Relaxed surfaces of NaSb5Te8 (P2/m)

Miller indices refer to the conventional cell with roughly a = 7.4 Å, b = 4.3 Å, c = 14.1 Å, beta = 100.1°. A slab's termination, or an adsorbate's site, needn't be the most stable one. Unless it was free, the lattice is the bulk crystal's, which may come from another functional.

A (001) slab (NaSb5Te8), relaxed in r2SCAN+rVV10:
14
Lattice="4.3082 0 0 0 7.5413 0 0 0 25.7842" pbc="T T F"
Te 2.154 3.697 7.428
Te 0 7.502 7.415
Sb 2.154 1.245 8.981
Sb 0 4.976 9.168
Te 2.154 6.21 11.036
Te 0 2.519 11.079
Na 0 0 12.892
Sb 2.154 3.771 12.892
Te 2.154 1.331 14.748
Te 0 5.022 14.705
Sb 0 2.565 16.617
Sb 2.154 6.297 16.803
Te 0 0.039 18.369
Te 2.154 3.845 18.356
